Relaxed structures from a DFT study of C at the coincidence interface of Ru(0001) with two sheets of graphene

They can include metastable forms and reference structures, such as a clean host or a free molecule. Learned potentials proposed many of the starting structures, and made any amorphous part.

A slab (C64Ru91), relaxed in r2SCAN+rVV10 with the first 45 atoms held:
155
Lattice="9.4387 2.3355 0 -6.7419 7.0064 0 0 0 32.23" pbc="T T F"
C 0.99 0.979 9.718
C 2.339 0.591 9.763
C 3.349 1.564 9.815
C 0.652 2.34 9.763
C 9.419 2.34 9.763
C -0.696 2.728 9.815
C 8.071 2.727 9.815
C 3.01 2.925 9.8
C 1.661 3.314 9.815
C 5.372 3.507 9.839
C 4.023 3.898 9.829
C 7.733 4.089 9.8
C 6.385 4.48 9.829
C 3.686 5.261 9.839
C 6.048 5.844 9.839
C -4.065 6.236 9.815
C 4.7 6.234 9.829
C 4.363 7.597 9.8
C 3.015 7.985 9.815
C 4.696 1.176 9.93
C 7.061 1.758 9.931
C 5.709 2.147 9.916
C -1.033 4.089 9.93
C -2.381 4.481 9.916
C 1.326 4.673 9.931
C 2.339 5.649 9.916
C -2.72 5.847 9.931
C 2.005 7.013 9.93
C -0.021 5.062 10.002
C -1.71 6.819 10.002
C 0.657 7.403 10.002
C -0.358 6.428 10.066
Ru -0.355 1.76 13.117
Ru 2.34 1.753 13.117
Ru 5.035 1.762 13.11
Ru -1.71 4.089 13.11
Ru 1.001 4.087 13.111
Ru 3.694 4.088 13.114
Ru 6.385 4.1 13.114
Ru -5.756 6.429 13.117
Ru -3.065 6.421 13.111
Ru -0.358 6.428 13.096
Ru 2.343 6.426 13.11
Ru 5.028 6.424 13.114
Ru 0.99 8.775 13.111
C 1.042 0.986 6.476
C -0.306 1.375 6.48
C 3.401 1.57 6.495
C 2.053 1.959 6.482
C 5.761 2.154 6.511
C 4.413 2.543 6.501
C -0.643 2.738 6.492
C 8.121 2.738 6.492
C -1.992 3.127 6.499
C 6.773 3.127 6.498
C 1.716 3.321 6.493
C 0.368 3.711 6.503
C 4.076 3.905 6.495
C 2.728 4.295 6.499
C -2.329 4.489 6.511
C 6.435 4.489 6.494
C -3.677 4.878 6.5
C 5.087 4.878 6.495
C 0.031 5.073 6.525
C -1.318 5.462 6.527
C 2.39 5.657 6.509
C 1.042 6.046 6.525
C -4.015 6.241 6.495
C 4.75 6.241 6.495
C -5.363 6.63 6.482
C 3.402 6.63 6.499
C -1.655 6.825 6.527
C -3.003 7.214 6.505
C 0.705 7.409 6.524
C -0.643 7.798 6.526
C 3.064 7.993 6.492
C 1.716 8.382 6.502
Ru -1.706 2.537 15.158
Ru 0.993 2.536 15.156
Ru 3.69 2.534 15.158
Ru 6.384 2.536 15.156
Ru 9.079 2.535 15.156
Ru -3.055 4.869 15.156
Ru -0.357 4.872 15.151
Ru 2.341 4.87 15.157
Ru 5.036 4.87 15.162
Ru -4.402 7.204 15.156
Ru -1.704 7.204 15.151
Ru 0.989 7.205 15.151
Ru 3.686 7.204 15.158
Ru -0.358 1.757 17.288
Ru 2.339 1.756 17.288
Ru 5.036 1.754 17.287
Ru -1.706 4.093 17.287
Ru 0.989 4.093 17.287
Ru 3.686 4.091 17.29
Ru 6.384 4.091 17.29
Ru -5.752 6.427 17.288
Ru -3.054 6.427 17.287
Ru -0.358 6.427 17.284
Ru 2.337 6.427 17.287
Ru 5.035 6.428 17.29
Ru 0.989 8.761 17.287
Ru -1.707 2.534 19.422
Ru 0.99 2.534 19.421
Ru 3.687 2.533 19.422
Ru 6.384 2.533 19.422
Ru 9.08 2.533 19.421
Ru -3.055 4.869 19.422
Ru -0.358 4.869 19.422
Ru 2.338 4.869 19.422
Ru 5.035 4.869 19.423
Ru -4.403 7.204 19.421
Ru -1.706 7.204 19.422
Ru 0.99 7.204 19.422
Ru 3.686 7.204 19.422
Ru -0.358 1.756 21.558
Ru 2.338 1.756 21.558
Ru 5.035 1.756 21.559
Ru -1.706 4.092 21.559
Ru 0.99 4.091 21.559
Ru 3.687 4.091 21.559
Ru 6.384 4.092 21.559
Ru -5.752 6.427 21.558
Ru -3.055 6.427 21.559
Ru -0.358 6.427 21.558
Ru 2.338 6.427 21.559
Ru 5.035 6.427 21.559
Ru 0.99 8.763 21.559
Ru -1.705 2.535 23.689
Ru 0.991 2.535 23.689
Ru 3.688 2.535 23.689
Ru 6.385 2.534 23.689
Ru 9.082 2.535 23.689
Ru -3.054 4.87 23.689
Ru -0.357 4.87 23.689
Ru 2.34 4.87 23.689
Ru 5.036 4.87 23.689
Ru -4.402 7.206 23.689
Ru -1.705 7.205 23.689
Ru 0.991 7.206 23.689
Ru 3.688 7.206 23.689
Ru -0.358 1.757 25.733
Ru 2.339 1.757 25.733
Ru 5.036 1.757 25.733
Ru -1.706 4.093 25.733
Ru 0.991 4.093 25.733
Ru 3.688 4.093 25.733
Ru 6.384 4.093 25.733
Ru -5.751 6.428 25.733
Ru -3.054 6.428 25.733
Ru -0.358 6.428 25.733
Ru 2.339 6.428 25.733
Ru 5.036 6.428 25.733
Ru 0.991 8.764 25.733

A slab (C65Ru91), relaxed in r2SCAN+rVV10 with the first 45 atoms held:
156
Lattice="9.4387 2.3355 0 -6.7419 7.0064 0 0 0 32.23" pbc="T T F"
C 0.99 0.979 9.718
C 2.339 0.591 9.763
C 3.349 1.564 9.815
C 0.652 2.34 9.763
C 9.419 2.34 9.763
C -0.696 2.728 9.815
C 8.071 2.727 9.815
C 3.01 2.925 9.8
C 1.661 3.314 9.815
C 5.372 3.507 9.839
C 4.023 3.898 9.829
C 7.733 4.089 9.8
C 6.385 4.48 9.829
C 3.686 5.261 9.839
C 6.048 5.844 9.839
C -4.065 6.236 9.815
C 4.7 6.234 9.829
C 4.363 7.597 9.8
C 3.015 7.985 9.815
C 4.696 1.176 9.93
C 7.061 1.758 9.931
C 5.709 2.147 9.916
C -1.033 4.089 9.93
C -2.381 4.481 9.916
C 1.326 4.673 9.931
C 2.339 5.649 9.916
C -2.72 5.847 9.931
C 2.005 7.013 9.93
C -0.021 5.062 10.002
C -1.71 6.819 10.002
C 0.657 7.403 10.002
C -0.358 6.428 10.066
Ru -0.355 1.76 13.117
Ru 2.34 1.753 13.117
Ru 5.035 1.762 13.11
Ru -1.71 4.089 13.11
Ru 1.001 4.087 13.111
Ru 3.694 4.088 13.114
Ru 6.385 4.1 13.114
Ru -5.756 6.429 13.117
Ru -3.065 6.421 13.111
Ru -0.358 6.428 13.096
Ru 2.343 6.426 13.11
Ru 5.028 6.424 13.114
Ru 0.99 8.775 13.111
C -0.361 6.379 5.627
C -1.32 5.456 6.442
C 0.918 6.01 6.442
C -0.681 7.671 6.443
C -0.362 1.319 6.457
C 1.999 1.903 6.457
C 0.652 2.286 6.456
C 4.361 2.473 6.46
C 3.005 2.871 6.46
C -2.035 3.079 6.458
C 6.723 3.057 6.46
C 5.37 3.457 6.463
C 0.317 3.641 6.454
C -1.023 4.033 6.452
C 7.736 4.041 6.46
C 2.66 4.241 6.459
C 1.319 4.612 6.452
C -3.722 4.832 6.459
C 5.033 4.822 6.464
C 3.682 5.212 6.463
C -2.731 5.808 6.453
C 6.046 5.797 6.463
C -5.417 6.573 6.458
C 3.334 6.578 6.459
C 2.002 6.979 6.454
C -3.071 7.161 6.456
C -4.411 7.548 6.458
C 4.357 7.553 6.461
C -2.062 8.125 6.454
C 1.672 8.334 6.456
C 0.33 8.717 6.454
C 2.677 9.302 6.458
C -0.361 6.378 7.197
Ru -1.706 2.538 15.158
Ru 0.993 2.536 15.155
Ru 3.691 2.534 15.158
Ru 6.384 2.536 15.156
Ru 9.079 2.535 15.155
Ru -3.055 4.869 15.156
Ru -0.357 4.872 15.15
Ru 2.341 4.87 15.156
Ru 5.036 4.87 15.162
Ru -4.402 7.203 15.155
Ru -1.705 7.205 15.15
Ru 0.99 7.205 15.15
Ru 3.686 7.204 15.158
Ru -0.358 1.757 17.288
Ru 2.339 1.756 17.288
Ru 5.036 1.754 17.287
Ru -1.706 4.093 17.287
Ru 0.989 4.093 17.287
Ru 3.686 4.091 17.29
Ru 6.384 4.091 17.29
Ru -5.752 6.427 17.288
Ru -3.054 6.427 17.287
Ru -0.358 6.427 17.284
Ru 2.337 6.427 17.287
Ru 5.035 6.428 17.29
Ru 0.989 8.761 17.287
Ru -1.707 2.534 19.422
Ru 0.99 2.534 19.421
Ru 3.687 2.533 19.422
Ru 6.384 2.533 19.422
Ru 9.08 2.533 19.421
Ru -3.055 4.869 19.422
Ru -0.358 4.869 19.422
Ru 2.338 4.869 19.422
Ru 5.035 4.869 19.422
Ru -4.403 7.204 19.421
Ru -1.706 7.204 19.422
Ru 0.99 7.204 19.422
Ru 3.686 7.204 19.422
Ru -0.358 1.756 21.558
Ru 2.338 1.756 21.558
Ru 5.035 1.756 21.558
Ru -1.706 4.092 21.558
Ru 0.99 4.091 21.558
Ru 3.687 4.091 21.558
Ru 6.384 4.092 21.558
Ru -5.752 6.427 21.558
Ru -3.055 6.427 21.558
Ru -0.358 6.427 21.558
Ru 2.338 6.427 21.558
Ru 5.035 6.427 21.558
Ru 0.99 8.763 21.558
Ru -1.705 2.535 23.689
Ru 0.991 2.535 23.689
Ru 3.688 2.535 23.689
Ru 6.385 2.534 23.689
Ru 9.082 2.535 23.689
Ru -3.054 4.87 23.689
Ru -0.357 4.87 23.689
Ru 2.34 4.87 23.689
Ru 5.036 4.87 23.689
Ru -4.402 7.205 23.689
Ru -1.705 7.205 23.689
Ru 0.991 7.206 23.689
Ru 3.688 7.206 23.689
Ru -0.358 1.757 25.733
Ru 2.339 1.757 25.733
Ru 5.036 1.757 25.733
Ru -1.706 4.093 25.733
Ru 0.991 4.093 25.733
Ru 3.688 4.093 25.733
Ru 6.384 4.093 25.733
Ru -5.751 6.428 25.733
Ru -3.054 6.428 25.733
Ru -0.358 6.428 25.733
Ru 2.339 6.428 25.733
Ru 5.036 6.428 25.733
Ru 0.991 8.764 25.733

A slab (C65Ru91), relaxed in r2SCAN+rVV10 with the first 45 atoms held:
156
Lattice="9.4387 2.3355 0 -6.7419 7.0064 0 0 0 32.23" pbc="T T F"
C 0.99 0.979 9.718
C 2.339 0.591 9.763
C 3.349 1.564 9.815
C 0.652 2.34 9.763
C 9.419 2.34 9.763
C -0.696 2.728 9.815
C 8.071 2.727 9.815
C 3.01 2.925 9.8
C 1.661 3.314 9.815
C 5.372 3.507 9.839
C 4.023 3.898 9.829
C 7.733 4.089 9.8
C 6.385 4.48 9.829
C 3.686 5.261 9.839
C 6.048 5.844 9.839
C -4.065 6.236 9.815
C 4.7 6.234 9.829
C 4.363 7.597 9.8
C 3.015 7.985 9.815
C 4.696 1.176 9.93
C 7.061 1.758 9.931
C 5.709 2.147 9.916
C -1.033 4.089 9.93
C -2.381 4.481 9.916
C 1.326 4.673 9.931
C 2.339 5.649 9.916
C -2.72 5.847 9.931
C 2.005 7.013 9.93
C -0.021 5.062 10.002
C -1.71 6.819 10.002
C 0.657 7.403 10.002
C -0.358 6.428 10.066
Ru -0.355 1.76 13.117
Ru 2.34 1.753 13.117
Ru 5.035 1.762 13.11
Ru -1.71 4.089 13.11
Ru 1.001 4.087 13.111
Ru 3.694 4.088 13.114
Ru 6.385 4.1 13.114
Ru -5.756 6.429 13.117
Ru -3.065 6.421 13.111
Ru -0.358 6.428 13.096
Ru 2.343 6.426 13.11
Ru 5.028 6.424 13.114
Ru 0.99 8.775 13.111
C 1.253 4.7 5.58
C 2.268 0.602 6.447
C -0.419 1.395 6.426
C 6.987 1.773 6.449
C 1.933 1.956 6.423
C 0.594 2.349 6.412
C 9.353 2.357 6.438
C 4.276 2.556 6.44
C 2.935 2.928 6.418
C -2.106 3.147 6.44
C 6.649 3.137 6.446
C 5.298 3.527 6.443
C 0.296 3.772 6.404
C -1.114 4.123 6.433
C 7.662 4.112 6.436
C 2.535 4.326 6.402
C 4.951 4.894 6.439
C 3.619 5.294 6.426
C 0.936 5.988 6.417
C -0.445 6.441 6.445
C -5.487 6.641 6.448
C 3.288 6.65 6.438
C 1.946 7.033 6.433
C 1.597 8.379 6.441
C 4.622 1.187 6.459
C -3.8 4.888 6.462
C -1.454 5.476 6.454
C -2.795 5.864 6.468
C 5.974 5.868 6.453
C -3.126 7.225 6.462
C 4.294 7.618 6.455
C -0.764 7.795 6.455
C 1.258 4.691 7.149
Ru -1.706 2.537 15.158
Ru 0.993 2.536 15.155
Ru 3.69 2.534 15.158
Ru 6.384 2.536 15.156
Ru 9.079 2.535 15.155
Ru -3.055 4.869 15.156
Ru -0.357 4.872 15.15
Ru 2.341 4.87 15.156
Ru 5.036 4.87 15.162
Ru -4.402 7.204 15.155
Ru -1.704 7.204 15.15
Ru 0.989 7.205 15.151
Ru 3.686 7.204 15.158
Ru -0.358 1.757 17.288
Ru 2.339 1.756 17.288
Ru 5.036 1.754 17.287
Ru -1.706 4.093 17.287
Ru 0.989 4.093 17.286
Ru 3.686 4.091 17.29
Ru 6.384 4.091 17.29
Ru -5.752 6.427 17.288
Ru -3.054 6.427 17.287
Ru -0.358 6.427 17.284
Ru 2.337 6.427 17.287
Ru 5.035 6.428 17.29
Ru 0.99 8.761 17.287
Ru -1.707 2.534 19.422
Ru 0.99 2.534 19.421
Ru 3.687 2.533 19.422
Ru 6.384 2.533 19.422
Ru 9.08 2.533 19.421
Ru -3.055 4.869 19.422
Ru -0.358 4.869 19.422
Ru 2.338 4.869 19.422
Ru 5.035 4.869 19.422
Ru -4.403 7.204 19.421
Ru -1.706 7.204 19.422
Ru 0.99 7.204 19.422
Ru 3.686 7.204 19.422
Ru -0.358 1.756 21.558
Ru 2.338 1.756 21.558
Ru 5.035 1.756 21.558
Ru -1.706 4.092 21.558
Ru 0.99 4.091 21.558
Ru 3.687 4.091 21.558
Ru 6.384 4.092 21.558
Ru -5.752 6.427 21.558
Ru -3.055 6.427 21.558
Ru -0.358 6.427 21.558
Ru 2.338 6.427 21.558
Ru 5.035 6.427 21.558
Ru 0.99 8.762 21.558
Ru -1.705 2.535 23.689
Ru 0.991 2.535 23.689
Ru 3.688 2.535 23.689
Ru 6.385 2.534 23.689
Ru 9.082 2.535 23.689
Ru -3.054 4.87 23.689
Ru -0.357 4.87 23.689
Ru 2.34 4.87 23.689
Ru 5.036 4.87 23.689
Ru -4.402 7.205 23.689
Ru -1.705 7.205 23.689
Ru 0.991 7.205 23.689
Ru 3.688 7.206 23.689
Ru -0.358 1.757 25.733
Ru 2.339 1.757 25.733
Ru 5.036 1.757 25.733
Ru -1.706 4.093 25.733
Ru 0.991 4.093 25.733
Ru 3.688 4.093 25.733
Ru 6.384 4.093 25.733
Ru -5.751 6.428 25.733
Ru -3.054 6.428 25.733
Ru -0.358 6.428 25.733
Ru 2.339 6.428 25.733
Ru 5.036 6.428 25.733
Ru 0.991 8.764 25.733

A slab (C64Ru91), relaxed in r2SCAN+rVV10 with the first 45 atoms held:
155
Lattice="9.4387 2.3355 0 -6.7419 7.0064 0 0 0 32.23" pbc="T T F"
C 0.99 0.979 9.718
C 2.339 0.591 9.763
C 3.349 1.564 9.815
C 0.652 2.34 9.763
C 9.419 2.34 9.763
C -0.696 2.728 9.815
C 8.071 2.727 9.815
C 3.01 2.925 9.8
C 1.661 3.314 9.815
C 5.372 3.507 9.839
C 4.023 3.898 9.829
C 7.733 4.089 9.8
C 6.385 4.48 9.829
C 3.686 5.261 9.839
C 6.048 5.844 9.839
C -4.065 6.236 9.815
C 4.7 6.234 9.829
C 4.363 7.597 9.8
C 3.015 7.985 9.815
C 4.696 1.176 9.93
C 7.061 1.758 9.931
C 5.709 2.147 9.916
C -1.033 4.089 9.93
C -2.381 4.481 9.916
C 1.326 4.673 9.931
C 2.339 5.649 9.916
C -2.72 5.847 9.931
C 2.005 7.013 9.93
C -0.021 5.062 10.002
C -1.71 6.819 10.002
C 0.657 7.403 10.002
C -0.358 6.428 10.066
Ru -0.355 1.76 13.117
Ru 2.34 1.753 13.117
Ru 5.035 1.762 13.11
Ru -1.71 4.089 13.11
Ru 1.001 4.087 13.111
Ru 3.694 4.088 13.114
Ru 6.385 4.1 13.114
Ru -5.756 6.429 13.117
Ru -3.065 6.421 13.111
Ru -0.358 6.428 13.096
Ru 2.343 6.426 13.11
Ru 5.028 6.424 13.114
Ru 0.99 8.775 13.111
C 2.26 0.632 6.472
C 4.619 1.216 6.501
C -0.437 1.41 6.472
C 6.979 1.799 6.503
C 1.923 1.994 6.471
C 0.575 2.383 6.474
C 9.339 2.383 6.473
C 4.282 2.578 6.491
C 2.934 2.967 6.483
C -2.122 3.162 6.492
C 6.642 3.162 6.491
C 5.294 3.551 6.492
C 0.237 3.746 6.495
C -1.111 4.135 6.503
C 7.654 4.135 6.483
C 2.597 4.33 6.493
C 1.249 4.719 6.504
C -3.808 4.913 6.49
C 4.957 4.913 6.49
C 3.608 5.303 6.494
C -1.448 5.497 6.515
C -2.796 5.886 6.501
C 5.968 5.886 6.492
C 0.912 6.081 6.517
C -0.437 6.47 6.522
C -5.493 6.665 6.471
C 3.271 6.665 6.493
C 1.923 7.054 6.504
C -3.134 7.249 6.491
C 4.283 7.638 6.482
C -0.774 7.833 6.514
C 1.586 8.417 6.494
Ru -1.706 2.537 15.158
Ru 0.993 2.536 15.156
Ru 3.69 2.534 15.158
Ru 6.384 2.536 15.156
Ru 9.079 2.535 15.156
Ru -3.055 4.869 15.156
Ru -0.357 4.872 15.151
Ru 2.341 4.87 15.157
Ru 5.036 4.87 15.163
Ru -4.402 7.204 15.156
Ru -1.704 7.204 15.151
Ru 0.989 7.205 15.151
Ru 3.686 7.204 15.158
Ru -0.358 1.757 17.288
Ru 2.339 1.756 17.288
Ru 5.036 1.754 17.287
Ru -1.706 4.093 17.287
Ru 0.989 4.093 17.287
Ru 3.686 4.091 17.29
Ru 6.384 4.091 17.29
Ru -5.752 6.427 17.288
Ru -3.054 6.427 17.287
Ru -0.358 6.427 17.284
Ru 2.337 6.427 17.287
Ru 5.035 6.428 17.29
Ru 0.989 8.761 17.287
Ru -1.707 2.534 19.422
Ru 0.99 2.534 19.421
Ru 3.687 2.533 19.422
Ru 6.384 2.533 19.422
Ru 9.08 2.533 19.421
Ru -3.055 4.869 19.422
Ru -0.358 4.869 19.422
Ru 2.338 4.869 19.422
Ru 5.035 4.869 19.422
Ru -4.403 7.204 19.421
Ru -1.706 7.204 19.422
Ru 0.99 7.204 19.422
Ru 3.686 7.204 19.422
Ru -0.358 1.756 21.558
Ru 2.338 1.756 21.558
Ru 5.035 1.756 21.559
Ru -1.706 4.092 21.559
Ru 0.99 4.091 21.559
Ru 3.687 4.091 21.559
Ru 6.384 4.092 21.559
Ru -5.752 6.427 21.558
Ru -3.055 6.427 21.559
Ru -0.358 6.427 21.558
Ru 2.338 6.427 21.559
Ru 5.035 6.427 21.559
Ru 0.99 8.763 21.559
Ru -1.705 2.535 23.689
Ru 0.991 2.535 23.689
Ru 3.688 2.535 23.689
Ru 6.385 2.534 23.689
Ru 9.082 2.535 23.689
Ru -3.054 4.87 23.689
Ru -0.357 4.87 23.689
Ru 2.34 4.87 23.689
Ru 5.036 4.87 23.689
Ru -4.402 7.206 23.689
Ru -1.705 7.205 23.689
Ru 0.991 7.206 23.689
Ru 3.688 7.206 23.689
Ru -0.358 1.757 25.733
Ru 2.339 1.757 25.733
Ru 5.036 1.757 25.733
Ru -1.706 4.093 25.733
Ru 0.991 4.093 25.733
Ru 3.688 4.093 25.733
Ru 6.384 4.093 25.733
Ru -5.751 6.428 25.733
Ru -3.054 6.428 25.733
Ru -0.358 6.428 25.733
Ru 2.339 6.428 25.733
Ru 5.036 6.428 25.733
Ru 0.991 8.764 25.733

A slab (C64Ru91), relaxed in r2SCAN+rVV10 with the first 45 atoms held:
155
Lattice="9.4387 2.3355 0 -6.7419 7.0064 0 0 0 32.23" pbc="T T F"
C 0.99 0.979 9.718
C 2.339 0.591 9.763
C 3.349 1.564 9.815
C 0.652 2.34 9.763
C 9.419 2.34 9.763
C -0.696 2.728 9.815
C 8.071 2.727 9.815
C 3.01 2.925 9.8
C 1.661 3.314 9.815
C 5.372 3.507 9.839
C 4.023 3.898 9.829
C 7.733 4.089 9.8
C 6.385 4.48 9.829
C 3.686 5.261 9.839
C 6.048 5.844 9.839
C -4.065 6.236 9.815
C 4.7 6.234 9.829
C 4.363 7.597 9.8
C 3.015 7.985 9.815
C 4.696 1.176 9.93
C 7.061 1.758 9.931
C 5.709 2.147 9.916
C -1.033 4.089 9.93
C -2.381 4.481 9.916
C 1.326 4.673 9.931
C 2.339 5.649 9.916
C -2.72 5.847 9.931
C 2.005 7.013 9.93
C -0.021 5.062 10.002
C -1.71 6.819 10.002
C 0.657 7.403 10.002
C -0.358 6.428 10.066
Ru -0.355 1.76 13.117
Ru 2.34 1.753 13.117
Ru 5.035 1.762 13.11
Ru -1.71 4.089 13.11
Ru 1.001 4.087 13.111
Ru 3.694 4.088 13.114
Ru 6.385 4.1 13.114
Ru -5.756 6.429 13.117
Ru -3.065 6.421 13.111
Ru -0.358 6.428 13.096
Ru 2.343 6.426 13.11
Ru 5.028 6.424 13.114
Ru 0.99 8.775 13.111
C -0.407 1.25 6.478
C 1.953 1.833 6.477
C 0.605 2.223 6.477
C 4.313 2.417 6.499
C 2.964 2.806 6.489
C -2.092 3.001 6.496
C 6.673 3.001 6.5
C 5.324 3.39 6.501
C 0.268 3.585 6.497
C -1.081 3.974 6.506
C 7.684 3.974 6.489
C 2.627 4.169 6.497
C 1.279 4.558 6.507
C -3.778 4.753 6.496
C 4.987 4.753 6.496
C 3.639 5.142 6.499
C -1.418 5.336 6.519
C -2.766 5.726 6.507
C 5.998 5.726 6.497
C 0.942 5.92 6.522
C -0.407 6.309 6.529
C -5.463 6.504 6.479
C 3.301 6.504 6.499
C 1.953 6.893 6.511
C -3.103 7.088 6.499
C -4.452 7.477 6.479
C 4.313 7.477 6.489
C -0.744 7.672 6.524
C -2.092 8.061 6.51
C 1.616 8.256 6.503
C 0.268 8.645 6.513
C 2.627 9.229 6.481
Ru -1.706 2.537 15.158
Ru 0.993 2.536 15.156
Ru 3.69 2.534 15.158
Ru 6.384 2.536 15.157
Ru 9.079 2.535 15.156
Ru -3.055 4.869 15.156
Ru -0.357 4.872 15.151
Ru 2.341 4.87 15.157
Ru 5.036 4.87 15.163
Ru -4.402 7.204 15.156
Ru -1.704 7.204 15.151
Ru 0.989 7.205 15.151
Ru 3.686 7.204 15.158
Ru -0.358 1.757 17.288
Ru 2.339 1.756 17.288
Ru 5.036 1.754 17.287
Ru -1.706 4.093 17.287
Ru 0.989 4.093 17.287
Ru 3.686 4.091 17.29
Ru 6.384 4.091 17.29
Ru -5.752 6.427 17.288
Ru -3.054 6.427 17.287
Ru -0.358 6.427 17.284
Ru 2.337 6.427 17.287
Ru 5.035 6.428 17.29
Ru 0.989 8.761 17.287
Ru -1.707 2.534 19.422
Ru 0.99 2.534 19.421
Ru 3.687 2.533 19.422
Ru 6.384 2.533 19.422
Ru 9.08 2.533 19.421
Ru -3.055 4.869 19.422
Ru -0.358 4.869 19.422
Ru 2.338 4.869 19.422
Ru 5.035 4.869 19.423
Ru -4.403 7.204 19.421
Ru -1.706 7.204 19.422
Ru 0.99 7.204 19.422
Ru 3.686 7.204 19.422
Ru -0.358 1.756 21.558
Ru 2.338 1.756 21.558
Ru 5.035 1.756 21.559
Ru -1.706 4.092 21.559
Ru 0.99 4.091 21.559
Ru 3.687 4.091 21.559
Ru 6.384 4.092 21.559
Ru -5.752 6.427 21.558
Ru -3.055 6.427 21.559
Ru -0.358 6.427 21.558
Ru 2.338 6.427 21.559
Ru 5.035 6.427 21.559
Ru 0.99 8.763 21.559
Ru -1.705 2.535 23.689
Ru 0.991 2.535 23.689
Ru 3.688 2.535 23.689
Ru 6.385 2.534 23.689
Ru 9.082 2.535 23.689
Ru -3.054 4.87 23.689
Ru -0.357 4.87 23.689
Ru 2.34 4.87 23.689
Ru 5.036 4.87 23.689
Ru -4.402 7.206 23.689
Ru -1.705 7.205 23.689
Ru 0.991 7.205 23.689
Ru 3.688 7.206 23.689
Ru -0.358 1.757 25.733
Ru 2.339 1.757 25.733
Ru 5.036 1.757 25.733
Ru -1.706 4.093 25.733
Ru 0.991 4.093 25.733
Ru 3.688 4.093 25.733
Ru 6.384 4.093 25.733
Ru -5.751 6.428 25.733
Ru -3.054 6.428 25.733
Ru -0.357 6.428 25.733
Ru 2.339 6.428 25.733
Ru 5.036 6.428 25.733
Ru 0.991 8.764 25.733
